Relaxed surfaces of GeP2N4 (Pna21)

Miller indices refer to the conventional cell with roughly a = 9.5 Å, b = 7.5 Å, c = 4.7 Å. A slab's termination, or an adsorbate's site, needn't be the most stable one. Unless it was free, the lattice is the bulk crystal's, which may come from another functional.

A (110) slab (8 Ge, 32 N and 16 P atoms), relaxed in r2SCAN+rVV10:
56
Lattice="4.6907 0 0 0 12.164 0 0 0 25.6773" pbc="T T F"
Ge 1.213 1.986 6.72
N 4.217 1.607 7.112
N 4.403 6.732 8.05
Ge 1.205 9.686 8.167
P 3.676 1.089 8.493
N 2.05 1.415 8.587
P 1.12 6.423 8.64
N 2.056 7.691 8.705
N 3.983 11.665 8.671
N 4.158 9.187 8.984
N 1.6 5.043 9.119
P 3.651 7.646 9.159
P 3.599 10.566 9.716
N 4.392 1.889 9.792
P 1.291 1.629 10.014
N 2.014 10.263 10.024
P 1.297 4.494 10.621
N 3.947 7.137 10.644
N 1.871 2.994 10.758
N 4.4 4.489 11.008
N 1.626 0.518 11.114
N 4.352 10.74 11.173
P 1.265 11.149 11.214
P 3.638 5.84 11.527
Ge 3.658 2.582 11.581
N 2.062 5.464 11.706
N 1.821 10.564 12.651
Ge 3.645 9.732 12.791
Ge 1.299 7.109 12.886
N 4.166 6.278 13.027
N 4.407 11.378 13.971
Ge 1.312 2.096 14.097
P 1.292 11.002 14.151
P 3.61 5.693 14.463
N 2.007 6.102 14.504
N 3.972 4.16 14.563
N 2.055 0.189 14.669
N 4.217 1.684 14.919
N 1.602 9.704 15.033
P 3.642 0.184 15.056
P 3.636 3.049 15.664
N 4.359 6.579 15.654
N 2.047 2.788 15.885
P 1.253 6.276 15.961
P 1.306 9.196 16.518
N 3.945 11.799 16.558
N 1.812 7.655 16.693
N 1.638 5.177 17.006
N 4.402 9.151 16.972
P 3.465 10.418 17.038
N 4.395 3.263 17.09
P 1.331 3.589 17.184
Ge 3.551 7.156 17.511
N 2.058 10.11 17.627
N 1.872 3.071 18.565
Ge 3.558 2.692 18.957

A (110) slab (8 Ge, 32 N and 16 P atoms), relaxed in r2SCAN+rVV10 with the first 21 atoms held:
56
Lattice="4.6907 0 0 0 12.164 0 0 0 24.793" pbc="T T F"
N 2.041 5.564 10.262
P 1.272 9.137 10.253
P 1.278 12.038 10.788
N 3.95 2.47 10.884
N 1.825 10.505 10.988
N 4.37 11.994 11.183
N 1.604 8.008 11.314
N 4.37 6.063 11.374
P 1.278 6.458 11.422
P 3.617 1.178 11.737
Ge 3.633 10.156 11.785
N 2.041 0.797 11.925
N 1.825 5.909 12.868
Ge 3.633 5.053 13.024
Ge 1.287 2.433 13.082
N 4.171 1.577 13.238
N 4.387 6.689 14.181
Ge 1.287 9.494 14.321
P 1.272 6.308 14.369
P 3.624 1.028 14.683
N 2.025 1.423 14.732
Ge 3.55 1.339 6.423
N 1.838 1.29 6.907
Ge 1.198 9.596 7.009
N 4.192 9.174 7.388
N 4.402 2.05 8.234
P 1.308 1.596 8.369
Ge 1.291 4.768 8.412
P 3.641 8.592 8.745
N 2.017 8.935 8.823
N 3.95 7.02 8.907
N 2.03 2.963 9.032
N 4.169 4.484 9.2
N 1.544 0.343 9.324
P 3.633 2.932 9.379
P 3.614 5.867 9.907
N 4.359 9.388 10.057
N 3.924 11.642 14.798
N 2.032 7.665 14.909
N 4.202 9.152 15.17
N 1.59 5.039 15.284
P 3.628 7.645 15.276
N 4.388 1.899 15.893
P 3.646 10.532 15.901
P 1.289 1.648 16.168
N 2.054 10.218 16.183
P 1.307 4.535 16.763
N 3.947 7.097 16.773
N 1.835 2.996 16.939
N 1.722 0.523 17.224
N 4.405 4.468 17.23
P 1.233 11.173 17.217
P 3.461 5.734 17.278
N 4.382 10.851 17.299
Ge 3.593 2.507 17.748
N 2.058 5.436 17.883

A (010) slab (8 Ge, 32 N and 16 P atoms), relaxed in r2SCAN+rVV10:
56
Lattice="4.6907 0 0 0 9.5426 0 0 0 27.7763" pbc="T T F"
N 3.907 0.381 7.001
N 4.245 3.007 6.978
Ge 1.234 3.595 7.01
N 2.062 7.867 7.178
P 3.434 8.556 7.477
P 3.68 1.803 7.799
N 2.068 2.033 8.112
N 4.389 7.598 8.316
P 1.301 7.896 8.607
Ge 3.577 5.749 9.042
P 1.305 1.247 9.332
N 4.406 1.587 9.298
N 1.8 6.574 9.444
N 1.66 9.223 9.42
N 1.604 4.412 10.715
N 1.856 1.8 10.788
P 1.25 5.948 10.866
N 4.361 6.358 10.939
Ge 3.667 1.023 11.172
P 1.293 3.115 11.586
N 4.385 2.836 11.873
N 2.007 6.659 12.135
P 3.608 6.376 12.415
Ge 1.282 8.481 12.805
N 2.047 3.135 13.053
P 3.624 3.543 13.142
N 4.166 7.699 13.205
N 3.949 5.089 13.276
N 3.949 0.318 14.5
N 4.166 2.928 14.571
P 3.624 8.314 14.635
N 2.047 7.906 14.723
Ge 1.282 3.709 14.971
P 3.608 1.604 15.362
N 2.007 1.888 15.641
N 4.385 7.608 15.903
P 1.293 7.886 16.19
Ge 3.667 5.794 16.604
N 4.361 1.587 16.837
P 1.25 1.177 16.911
N 1.856 6.572 16.988
N 1.604 9.183 17.061
N 1.8 1.802 18.333
N 1.66 4.451 18.357
P 1.305 6.018 18.444
N 4.406 6.358 18.478
Ge 3.577 0.978 18.734
P 1.301 3.125 19.169
N 4.389 2.826 19.46
N 2.068 6.805 19.664
P 3.68 6.574 19.977
P 3.434 3.785 20.299
N 2.062 3.096 20.598
N 3.907 5.152 20.775
N 4.245 7.778 20.798
Ge 1.234 8.366 20.766

A (011) slab (12 Ge, 48 N and 24 P atoms), relaxed in r2SCAN+rVV10 with the first 28 atoms held:
84
Lattice="8.8829 0 0 0 9.5426 0 0 0 25.3404" pbc="T T F"
N 5.502 6.383 10.933
N 1.061 7.931 10.933
Ge 7.533 5.817 11.308
Ge 3.091 8.497 11.308
N 6.905 1.612 11.806
N 2.463 3.159 11.806
P 8.551 1.63 11.931
P 4.11 3.141 11.931
P 4.745 5.968 12.318
N 3.269 6.681 12.287
N 7.71 7.632 12.287
P 0.304 8.346 12.318
N 0.24 0.347 12.671
N 4.682 4.424 12.671
N 4.495 1.814 12.814
N 0.054 2.957 12.814
P 5.997 1.197 13.097
P 1.556 3.575 13.097
N 1.268 5.118 13.31
N 5.71 9.196 13.31
P 2.184 6.402 13.495
N 5.663 6.586 13.541
N 1.222 7.728 13.541
P 6.626 7.912 13.495
Ge 3.194 1.046 14.134
Ge 7.635 3.725 14.134
N 6.679 1.91 14.407
N 2.237 2.861 14.407
Ge 4.909 6.756 6.384
Ge 0.467 7.558 6.384
N 7.892 6.645 6.861
N 3.451 7.669 6.861
N 0.621 1.438 7.877
N 5.063 3.333 7.877
P 7.333 6.094 8.211
P 2.891 8.22 8.211
P 2.121 1.493 8.309
P 6.562 3.278 8.309
N 5.711 6.455 8.286
N 1.269 7.859 8.286
N 3.12 0.33 8.376
N 7.561 4.441 8.376
N 7.007 1.832 8.773
N 2.565 2.939 8.773
P 8.497 1.172 9.101
P 4.056 3.599 9.101
N 3.67 5.095 9.417
N 8.112 9.219 9.417
P 4.646 6.362 9.528
P 0.205 7.952 9.528
N 8.11 6.629 9.564
N 3.669 7.684 9.564
Ge 5.679 0.981 10.193
Ge 1.238 3.79 10.193
N 0.268 1.935 10.415
N 4.709 2.836 10.415
N 3.023 6.337 14.908
N 7.464 7.977 14.908
Ge 5.039 5.795 15.286
Ge 0.597 8.519 15.286
N 4.408 1.557 15.757
N 8.85 3.214 15.757
P 6.047 1.675 15.922
P 1.606 3.096 15.922
N 0.785 6.623 16.233
N 5.227 7.691 16.233
P 2.281 5.886 16.34
P 6.723 8.428 16.34
N 6.67 0.411 16.655
N 2.229 4.36 16.655
N 1.983 1.749 16.77
N 6.425 3.022 16.77
P 8.344 6.356 17.088
P 3.903 7.958 17.088
P 3.545 1.368 17.172
P 7.987 3.404 17.172
N 7.826 5.003 17.535
N 3.167 6.635 17.456
N 7.608 7.679 17.456
N 3.385 9.311 17.535
N 4.101 2.148 18.399
N 8.543 2.623 18.399
Ge 0.785 1.265 18.492
Ge 5.226 3.507 18.492

A (120) slab (12 Ge, 48 N and 24 P atoms), relaxed in r2SCAN+rVV10 with the first 38 atoms held:
84
Lattice="4.6907 0 0 0 20.5219 0 0 0 26.4486" pbc="T T F"
N 4.171 9.014 10.932
P 1.278 4.159 11.128
N 3.95 11.499 11.34
Ge 3.633 17.348 11.255
N 1.825 18.212 11.352
Ge 3.633 2.069 11.54
N 4.37 4.002 11.494
P 3.624 13.015 11.683
N 2.025 13.379 11.843
N 3.95 6.617 11.968
P 3.617 10.112 12.03
N 2.041 9.759 12.266
P 3.617 5.133 12.413
N 2.041 4.714 12.483
N 4.387 18.581 12.834
P 1.272 18.162 12.904
N 4.387 13.536 13.052
P 1.272 13.182 13.287
N 1.604 16.678 13.349
N 4.37 9.916 13.474
P 1.278 10.28 13.634
Ge 1.287 0.704 13.778
N 2.025 19.292 13.824
N 4.171 5.082 13.965
N 1.604 11.795 13.977
Ge 1.287 5.947 14.063
P 3.624 19.136 14.19
N 4.171 0.14 14.44
N 1.825 14.281 14.385
P 1.278 15.806 14.636
N 3.95 2.625 14.848
Ge 3.633 8.473 14.763
N 1.825 9.338 14.86
Ge 3.633 13.716 15.048
N 4.37 15.65 15.001
P 3.624 4.14 15.191
N 2.025 4.504 15.351
N 3.95 18.264 15.476
Ge 1.217 2.948 6.686
N 4.218 2.438 6.916
N 3.914 20.486 7.851
P 3.664 1.581 8.099
N 2.047 1.881 8.296
N 2.088 18.623 8.779
P 3.454 19.386 8.797
N 4.385 6.943 9.34
N 4.389 1.887 9.58
P 1.289 1.593 9.717
N 1.624 5.071 9.839
P 1.121 6.526 9.787
N 4.411 18.799 9.932
P 1.328 19.168 10.1
N 2.055 7.706 10.242
Ge 1.143 14.397 10.198
Ge 1.222 9.773 10.317
N 1.675 0.175 10.377
N 4.168 13.888 10.464
P 3.648 7.503 10.674
N 1.844 2.661 10.85
P 3.435 16.814 15.52
P 3.602 1.238 15.554
N 2.011 0.918 15.68
N 2.018 16.375 15.969
N 4.372 9.651 16.315
P 1.271 9.314 16.416
N 4.376 4.654 16.568
P 1.261 4.249 16.788
N 1.617 7.814 16.879
N 4.359 1.011 16.979
P 1.294 1.313 17.159
N 2.034 10.482 17.283
N 1.602 2.876 17.451
P 3.653 10.396 17.637
Ge 1.204 12.344 17.712
N 1.815 5.359 17.885
N 4.208 11.825 17.946
P 1.303 6.893 18.15
N 1.836 0.406 18.324
Ge 3.58 4.718 18.54
N 4.394 6.72 18.558
Ge 3.526 20.478 18.61
N 3.929 9.373 18.895
P 3.45 7.927 18.972
N 2.058 7.433 19.476
